Relaxed structures: amorphous Mo50B40Co5Si5

A learned potential made each cell by melting and quenching, and DFT then relaxed it at 0 K.

A cell of the glass, with its volume free (B39Co5Mo49Si5), relaxed in r2SCAN:
98
Lattice="10.402 0 0 0 10.402 0 0 0 10.402" pbc="T T T"
Mo 3.782 2.284 0.019
B -0.001 0.554 0.208
Co 8.463 10.299 0.242
B 5.795 7.508 0.392
B 10.065 9.091 0.478
Si 2.11 0.347 0.699
Mo 4.34 9.178 0.946
Mo 9.072 2.254 1.016
Mo 7.618 4.615 1.008
B 6.495 10.334 0.984
B 5.563 3.229 1.145
Mo 8.04 7.631 1.087
B 9.555 5.919 1.222
Mo 1.82 8.322 1.351
Mo 1.375 2.548 1.474
Mo 4.025 6.443 1.466
Mo 1.472 5.413 1.654
B 6.311 6.354 1.716
B 5.581 4.843 1.865
Mo 5.073 1.173 2.187
Mo 10.382 10.346 2.413
Si 7.026 2.875 2.645
Mo 4.004 3.677 2.72
Mo 6.057 8.503 2.673
Mo 10.13 7.393 2.845
Co 2.829 10.252 2.779
Mo 7.659 0.5 2.877
Mo 9.732 4.43 2.856
B 3.599 8.368 2.927
B 9.973 2.201 3.005
B 2.495 6.968 3.018
B 8.459 8.814 3.016
B 2.972 1.741 3.187
B 2.984 5.372 3.457
Mo 1.515 3.23 4.032
Mo 6.612 5.058 3.995
B 4.15 0.7 4.206
Co 1.272 5.918 4.293
Mo 1.702 8.507 4.311
B 10.353 1.35 4.372
B 9.399 5.999 4.441
Mo 5.773 2.242 4.732
B 9.601 2.904 4.675
B 8.616 4.363 4.675
Mo 4.502 7.333 4.683
B 3.499 2.367 4.841
Mo 7.575 7.671 4.842
B 3.803 9.468 4.789
Mo 9.52 9.686 4.807
Co 5.834 9.934 4.817
Mo 1.938 0.638 5.049
Si 7.806 0.995 5.408
Mo 3.76 4.681 5.491
B 2.372 6.72 5.741
B 5.865 4.072 5.791
B 8.377 5.734 5.865
Mo 0.178 4.458 5.971
Mo 10.29 7.393 6.048
Mo 7.885 3.404 6.419
B 0.691 9.665 6.42
Mo 4.167 0.696 6.535
Mo 10.11 1.426 6.629
Mo 2.312 2.94 6.782
B 3.89 6.659 6.797
Mo 2.675 8.681 6.827
B 8.093 7.16 6.939
Mo 5.498 8.647 6.941
Mo 6.068 5.843 6.976
Mo 8.257 9.411 7.163
B 1.852 0.557 7.358
Co 6.62 0.966 7.385
Mo 5.07 3.193 7.72
B 3.97 5.215 7.9
Mo 1.819 6.093 7.859
B 9.838 3.182 7.959
Mo 9.338 5.438 7.963
B 9.317 7.732 8.132
B 0.903 4.082 8.191
B 3.329 1.783 8.311
B 5.021 1.122 8.713
Mo 0.389 9.6 8.667
Si 8.743 1.316 8.765
Si 7.432 4.083 8.836
Mo 7.232 6.997 9.022
B 2.046 8.047 9.049
Mo 4.252 7.259 9.057
Mo 3.342 10.047 9.052
Mo 1.128 1.919 9.154
Mo 6.344 9.429 9.341
B 8.748 8.688 9.491
Mo 2.657 4.478 9.724
Mo 5.264 4.778 9.885
Mo 0.097 7.126 9.982
Mo 6.692 1.987 10.082
B 8.744 5.815 10.084
B 2.336 6.687 10.211
Mo 10.258 4.206 10.252
B 5.111 0.531 10.384

A cell of the glass, with its volume free (B41Co5Mo51Si5), relaxed in r2SCAN:
102
Lattice="10.5256 0 0 0 10.5256 0 0 0 10.5256" pbc="T T T"
Mo 6.392 0.924 0.186
B 9.527 7.84 0.193
Co 4.971 6.142 0.279
B 0.423 6.649 0.25
B 2.279 3.362 0.357
Mo 6.921 3.443 0.361
Mo 0.987 8.907 0.401
B 4.866 9.801 0.428
Mo 8.941 5.681 0.512
Mo 3.588 1.515 0.772
Mo 8.799 10.074 0.834
Mo 0.616 1.586 0.912
B 8.496 1.774 0.906
Co 7.687 7.89 1.185
B 3.316 9.163 1.166
Mo 0.898 4.687 1.428
Mo 2.631 6.816 1.445
B 6.564 9.616 1.414
Mo 4.291 4.099 1.458
B 2.141 10.484 1.631
B 5.426 2.188 1.837
B 2.283 2.971 1.968
Mo 5.134 7.997 2.008
Mo 6.721 5.64 2.094
Mo 9.134 3.469 2.211
B 9.405 1.127 2.299
Mo 10.284 7.293 2.446
Mo 4.76 0.105 2.647
B 6.296 3.485 2.586
B 4.508 5.971 2.693
Mo 7.253 1.434 2.798
B 0.847 3.064 3.017
B 8.837 5.598 2.985
Mo 0.244 10.039 3.049
B 8.035 7.295 3.07
Mo 2.627 8.885 3.267
Co 7.179 9.199 3.323
B 1.5 6.271 3.408
Mo 2.307 1.358 3.494
Mo 2.824 4.456 3.636
B 5.319 4.63 3.571
B 8.692 10.472 3.638
B 9.126 8.608 3.755
Mo 5.091 2.458 4.231
Mo 0.008 4.753 4.31
Mo 9.818 1.853 4.412
Mo 7.554 4.056 4.43
Mo 6.186 6.702 4.49
Mo 3.444 6.863 4.531
B 3.53 10.477 4.703
B 1.391 2.957 4.771
Mo 5.323 9.187 4.917
B 1.727 10.177 4.886
Mo 0.733 7.955 4.957
B 3.169 2.834 5.19
Mo 8.768 6.635 5.158
Mo 7.44 1.18 5.527
Mo 4.776 4.876 5.816
Mo 8.79 9.465 5.754
B 0.241 2.903 6.116
B 6.412 3.04 6.078
Mo 1.958 1.368 6.39
B 6.993 5.563 6.443
Si 0.401 5.978 6.446
B 4.755 7.482 6.359
Mo 3.053 9.217 6.527
Mo 2.05 4.18 6.573
Si 0.509 9.885 6.595
Mo 8.79 3.793 6.687
Si 5.796 10.441 7
Mo 4.469 2.528 7.109
Mo 7.165 7.934 7.088
Mo 2.769 6.603 7.343
Mo 9.623 1.235 7.435
B 6.25 4.213 7.412
B 7.758 10.367 7.673
B 0.504 3.05 7.846
Si 9.324 6.868 7.823
B 4.929 8.619 7.779
B 3.819 4.594 7.905
Mo 6.919 2.099 8.198
Si 1.117 8.235 8.232
Mo 5.311 6.394 8.332
Mo 9.391 9.155 8.744
Co 1.401 10.513 8.712
Mo 4.161 0.251 8.777
Mo 7.72 5.148 8.763
Mo 2.643 2.675 8.89
Mo 0.314 5.113 8.883
B 0.61 1.801 9.063
Co 5.278 4.08 9.209
B 8.211 0.528 9.289
B 4.974 2.201 9.517
Mo 6.512 9.066 9.476
B 8.171 7.428 9.638
B 10.075 0.575 9.659
Mo 9.37 3.037 9.695
B 1.711 6.996 9.7
Mo 3.636 8.214 9.689
Mo 2.927 5.211 9.82
B 2.632 10.281 10.334
B 6.818 6.619 10.391

A cell of the glass, with its volume free (B39Co5Mo49Si5), relaxed in r2SCAN:
98
Lattice="10.3683 0 0 0 10.3683 0 0 0 10.3683" pbc="T T T"
Mo 1.349 0.782 0.213
Mo 4.53 4.588 0.197
Mo 4.416 7.185 0.425
Co 2.538 3.129 0.635
B 8.207 7.277 0.598
Mo 0.193 7.13 0.72
Mo 6.526 8.931 0.811
Mo 4.651 1.733 1.109
Mo 8.607 4.941 1.103
B 2.332 7.624 1.095
B 1.265 9.101 1.054
Mo 9.348 9.554 1.31
Si 6.55 6.328 1.594
Mo 7.26 1.157 1.727
Mo 0.381 3.33 1.685
Mo 3.378 9.61 1.659
B 9.793 1.309 1.902
Si 6.372 3.627 1.855
Mo 2.248 5.458 1.868
B 3.905 3.669 2.194
B 0.02 5.41 2.488
B 3.4 7.392 2.45
B 5.215 8.017 2.48
Co 0.966 0.093 2.838
Mo 8.872 7.125 2.821
Mo 2.635 1.945 2.979
B 8.826 0.376 3.185
Mo 4.652 5.648 3.162
Mo 1.374 8.075 3.153
Mo 8.613 2.842 3.344
Mo 5.029 0.223 3.376
Mo 7.188 9.049 3.401
B 0.372 1.945 3.459
Mo 7.065 5.068 3.847
B 3.201 4.141 3.862
B 6.234 7.165 3.932
Mo 5.215 2.759 4.07
B 2.738 10.149 4.061
Mo 0.951 3.896 4.412
Si 0.182 6.299 4.418
Mo 4.076 8.214 4.356
B 9.681 1.111 4.574
Mo 9.763 9.182 4.709
B 3.604 1.197 4.885
Mo 7.42 0.856 4.995
B 2.949 2.873 5.076
B 8.839 4.557 5.051
B 7.29 3.269 5.165
Mo 8.267 6.877 5.441
B 5.763 9.604 5.37
B 5.242 0.948 5.548
Mo 1.365 1.14 5.499
Mo 2.481 6.153 5.559
Si 1.844 8.628 5.612
Mo 5.427 6.783 6.047
Mo 4.447 4.388 6.084
B 9.537 0.509 6.181
Mo 9.282 2.708 6.186
B 0.052 7.575 6.316
Si 7.788 9.116 6.484
B 3.607 2.049 6.554
Mo 3.753 9.977 6.619
Mo 10.236 5.314 6.718
B 6.067 0.063 6.935
Mo 7.288 4.821 6.874
Mo 6.146 2.426 6.991
B 3.376 7.762 7.003
Mo 1.848 3.493 7.109
B 7.184 7.284 7.435
Mo 0.335 9.537 7.494
Mo 8.199 0.743 7.919
B 8.61 6.423 7.948
Co 2.444 0.879 8.126
B 8.234 2.955 8.063
Co 0.262 1.598 8.167
B 10.094 3.474 8.153
B 5.435 4.459 8.258
Mo 3.533 5.857 8.269
Mo 5.332 8.299 8.293
Mo 0.649 7.137 8.439
Mo 4.107 2.498 8.778
Co 8.72 4.612 8.941
Mo 8.385 8.512 9.066
Mo 5.914 0.436 9.246
B 2.704 4.027 9.235
B 1.635 2.593 9.262
Mo 2.632 8.699 9.264
Mo 6.654 6.147 9.351
B 9.706 0.109 9.472
Mo 0.728 4.756 9.727
B 9.072 6.375 9.667
Mo 6.736 3.201 9.767
B 0.358 9.092 9.831
B 3.599 0.437 9.877
B 7.985 0.203 10.133
B 2.285 6.45 10.13
B 4.586 9.358 10.14
Mo 9.245 2.272 10.23

A cell of the glass, with its volume free (B41Co5Mo51Si5), relaxed in r2SCAN:
102
Lattice="10.5207 0 0 0 10.5207 0 0 0 10.5207" pbc="T T T"
Mo 2.13 5.027 0.136
B 9.18 2.311 0.317
B 8.204 6.342 0.341
Mo 10.467 6.278 0.647
B 7.411 10.416 0.589
Mo 6.335 7.881 0.665
Mo 2.195 8.187 0.884
B 10.396 1.069 1.13
Mo 6.507 4.999 1.117
B 8.095 3.372 1.294
B 4.359 9.094 1.385
B 2.292 3.079 1.498
B 3.954 4.288 1.539
B 8.807 5.037 1.477
Mo 4.197 6.596 1.625
Mo 5.555 0.586 1.772
Mo 10.494 3.354 1.845
Mo 10.183 9.347 1.821
Mo 2.149 0.689 1.91
B 7.694 9.483 2.122
Mo 8.327 1.306 2.238
B 6.487 2.858 2.191
Mo 8.319 7.078 2.465
B 6.128 6.543 2.713
B 2.472 7.058 2.839
B 1.193 8.121 2.805
Mo 4.062 2.41 2.92
Mo 2.292 4.83 3.012
B 1.777 2.582 3.247
Si 10.225 5.537 3.234
Mo 5.859 8.671 3.275
Mo 8.117 4.23 3.444
Mo 3.259 9.151 3.402
B 6.949 0.042 3.511
B 10.223 7.873 3.546
Mo 0.066 1.099 3.648
Mo 5.333 4.566 3.556
B 8.93 2.33 4.244
Mo 8.742 9.355 4.312
Co 0.931 9.457 4.257
Si 4.824 0.392 4.393
Mo 4.163 6.826 4.355
Mo 6.702 2.063 4.478
B 2.732 3.244 4.591
Mo 1.275 6.756 4.725
B 9.198 7.151 4.706
Mo 6.941 6.669 4.817
Mo 0.328 3.534 4.857
Mo 2.466 1.034 4.98
B 6.904 4.42 5.408
Si 6.717 9.834 5.5
B 8.42 3.329 5.569
Si 2.95 4.956 5.65
B 10.35 10.419 5.614
Mo 4.584 3.057 5.833
B 5.327 5.242 5.779
Co 4.684 8.924 5.842
Si 2.338 9.009 5.935
Mo 9.236 5.394 6.031
B 0.53 1.649 6.08
B 8.422 7.507 6.296
Mo 8.739 1.235 6.399
B 5.2 6.91 6.353
Mo 10.444 8.243 6.443
Co 3.219 7.082 6.664
Mo 5.536 0.847 7.032
Mo 1.086 5.576 7.25
Mo 7.023 3.258 7.348
Mo 6.976 5.961 7.413
Mo 2.518 2.421 7.456
Mo 0.851 0.087 7.599
Mo 10.224 3.148 7.632
Mo 8.139 9.417 7.558
Mo 3.549 9.718 8.045
B 4.861 2.769 8.243
Mo 3.714 4.942 8.241
B 7.389 1.054 8.266
Mo 5.006 7.495 8.456
Mo 9.391 6.811 8.561
B 8.465 2.356 8.676
B 1.643 4.024 8.715
Mo 1.831 7.668 8.71
B 10.246 8.956 8.691
B 7.131 7.832 8.912
B 4.473 1.131 8.968
B 2.596 1.043 9.157
Co 5.89 4.361 9.325
B 0.199 4.893 9.274
Mo 6.131 9.951 9.394
Mo 9.127 0.49 9.63
B 6.952 6.164 9.634
Mo 8.601 4.345 9.804
B 3.534 6.682 9.97
Mo 0.956 2.426 10.065
Mo 1.137 10.222 10.138
B 0.256 8.146 10.154
Mo 6.855 2.129 10.33
B 4.163 8.461 10.255
Mo 3.861 2.717 10.373
Mo 8.635 8.563 10.415
B 4.408 5.041 10.485
Co 3.688 10.483 10.495

A cell of the glass, with its volume free (B39Co5Mo49Si5), relaxed in r2SCAN:
98
Lattice="10.369 0 0 0 10.369 0 0 0 10.369" pbc="T T T"
B 3.594 0.581 0.126
Mo 1.672 4.246 0.138
B 9.853 5.157 0.072
B 9.251 8.646 0.414
B 3.13 2.406 0.603
B 5.857 5.948 0.646
Mo 8.118 6.657 0.565
Mo 0.741 7.003 0.629
Co 2.339 9.221 0.927
Mo 5.5 2.015 0.993
Mo 3.629 6.604 1.048
B 9.422 1.578 1.157
B 7.775 2.519 1.247
Mo 7.539 0.105 1.557
Mo 4.741 9.472 1.649
Mo 9.353 4.012 1.945
Mo 0.053 9.856 1.922
Mo 1.033 2.461 2.013
B 8.626 8.306 2
Co 3.594 3.805 2.053
Mo 6.399 4.395 2.245
Mo 6.316 7.373 2.417
B 2.012 7.566 2.444
Mo 3.15 1.104 2.458
Mo 1.698 5.175 2.845
B 5.533 0.808 2.897
B 6.854 2.147 2.874
B 8.187 5.465 2.97
B 3.777 7.732 2.997
Mo 9.951 6.838 3.152
B 6.216 9.6 3.257
Mo 9.143 1.29 3.458
B 1.012 0.836 3.636
Mo 4.494 5.678 3.642
B 2.591 3.092 3.688
Mo 2.548 9.431 3.805
Mo 4.859 2.667 4.047
Mo 8.036 8.785 4.067
B 9.29 5.052 4.38
Si 0.066 9.161 4.358
Mo 0.392 3.12 4.514
B 4.353 0.396 4.617
Mo 7.75 3.467 4.616
Mo 7.153 6.211 4.698
Mo 6.815 0.813 4.766
Mo 2.269 6.94 4.81
Mo 5.012 8.48 4.785
B 0.601 5.328 4.866
B 0.198 0.914 5.246
B 5.636 4.51 5.223
Mo 2.442 1.445 5.345
Mo 2.969 4.375 5.463
B 9.086 1.902 5.713
Mo 9.829 7.065 5.879
B 6.025 2.987 6.032
B 3.471 9.788 6.005
Co 4.919 6.272 6.114
B 1.253 5.601 6.428
Mo 8.97 10.004 6.422
Mo 1.199 9.367 6.461
B 3.018 8.076 6.612
Mo 9.646 4.187 6.659
Mo 4.814 1.343 6.778
Si 6.515 9.959 6.817
Mo 7.187 7.55 6.862
B 1.382 7.269 7.034
Mo 6.991 4.728 7.137
Mo 0.295 1.6 7.392
Co 3.01 6.123 7.418
Mo 7.668 2.063 7.511
Si 2.521 2.732 7.469
Si 4.552 4.053 7.511
B 8.79 6.127 7.569
Mo 4.734 8.585 7.75
Mo 2.872 0.171 8.194
B 7.799 9.372 8.225
B 0.912 3.397 8.489
Mo 0.539 5.696 8.497
Mo 9.595 8.097 8.579
B 0.625 9.962 8.565
Mo 5.228 6.219 8.749
B 7.49 6.233 8.752
B 5.874 2.431 9.026
B 8.783 5.092 8.95
Mo 2.174 8.046 8.979
Co 3.93 2.192 9.135
Mo 5.994 0.104 9.398
B 2.726 5.919 9.464
Mo 9.068 0.311 9.569
Mo 9.52 3.041 9.638
B 7.369 1.902 9.885
B 7.732 8.862 9.862
B 3.963 9.261 9.85
Mo 7.055 4.155 9.976
Mo 1.342 1.194 10.159
Mo 4.431 4.285 10.201
B 0.51 9.224 10.192
Si 5.835 8.057 10.279

A cell of the glass, with its volume free (B41Co5Mo51Si5), relaxed in r2SCAN:
102
Lattice="10.5148 0 0 0 10.5148 0 0 0 10.5148" pbc="T T T"
Mo 1.913 0.196 0.216
B 2.945 2.321 0.474
B 6.431 5.71 0.502
Mo 7.236 3.614 0.705
B 9.457 4.011 0.655
Mo 9.178 0.189 0.869
Mo 0.414 5.643 0.884
Mo 2.982 7.314 1.001
B 4.58 5.665 1.063
Mo 4.298 10.053 1.152
Mo 0.697 2.55 1.312
B 9.008 2.457 1.344
Co 8.252 6.107 1.417
Mo 0.379 8.642 1.469
Mo 2.805 4.238 1.621
Si 8.293 8.338 1.628
B 7.532 1.646 1.686
Mo 5.02 2.312 1.72
Mo 5.734 7.569 1.796
B 0.682 0.306 2.179
B 2.205 9.68 2.27
Mo 6.741 10.426 2.58
Mo 6.184 5.081 2.722
Mo 2.655 1.358 2.845
B 4.69 0.558 2.929
Si 10.031 6.735 2.871
Mo 9.446 4.025 2.992
Si 1.762 7.577 3.238
Mo 9.354 1.301 3.371
Mo 3.903 6.188 3.419
B 1.442 3.281 3.484
Mo 6.872 2.747 3.596
Co 1.178 5.351 3.68
Mo 3.967 9.121 3.708
Mo 9.005 9.25 3.778
Mo 7.856 6.828 3.937
Mo 3.864 3.683 4.088
B 5.638 7.223 4.265
Mo 1.049 9.981 4.331
B 7.974 4.672 4.524
B 0.191 2.8 4.692
B 9.615 5.48 4.691
B 7.377 0.873 4.853
Mo 4.913 1.03 4.937
Mo 6.531 9.227 5.025
B 2.282 8.22 5.154
B 0.002 1.214 5.349
Si 2.579 5.957 5.407
Mo 0.067 7.358 5.376
Mo 2.126 1.965 5.508
Mo 6.049 4.903 5.584
Mo 8.587 2.774 5.677
B 6.345 2.582 5.799
B 6.614 7.111 5.815
B 8.343 8.08 5.798
B 2.872 4.045 6.026
Mo 0.642 4.563 6.186
Mo 4.378 7.568 6.179
Mo 9.088 10.256 6.316
Mo 2.849 9.857 6.498
Mo 8.454 5.87 6.607
B 5.095 9.748 6.609
B 0.833 0.317 6.717
B 2.031 7.537 6.771
Mo 4.539 3.058 6.968
B 4.322 0.837 7.112
Mo 6.635 0.812 7.18
B 6.12 6.381 7.299
B 9.24 7.983 7.298
Mo 10.501 2.314 7.38
B 2.163 3.378 7.404
Co 0.527 8.885 7.47
Mo 6.974 8.382 7.664
B 9.621 4.368 7.828
B 5.512 4.883 7.931
Mo 3.112 5.423 7.903
B 8.547 1.509 8.049
Mo 7.33 3.406 8.027
Mo 0.349 6.42 8.116
Mo 2.585 1.557 8.478
B 1.854 10.014 8.518
B 4.952 1.642 8.605
Co 10.414 0.281 8.804
Mo 2.716 8.039 8.827
Mo 4.615 9.903 8.848
Si 8.27 10.187 8.914
Mo 1.013 4.005 9.258
Mo 5.282 6.674 9.373
B 6.509 4.826 9.492
Mo 8.662 5.354 9.529
B 0.776 9.081 9.588
B 0.678 1.844 9.725
Mo 9.265 7.894 9.684
Co 9.242 2.422 9.77
Mo 4.632 3.641 9.776
B 1.919 6.074 9.768
Mo 6.568 1.176 10.123
B 4.198 1.306 10.213
B 3.433 5.459 10.211
B 1.011 7.472 10.19
B 4.517 8.377 10.405
Mo 6.711 9.016 10.376
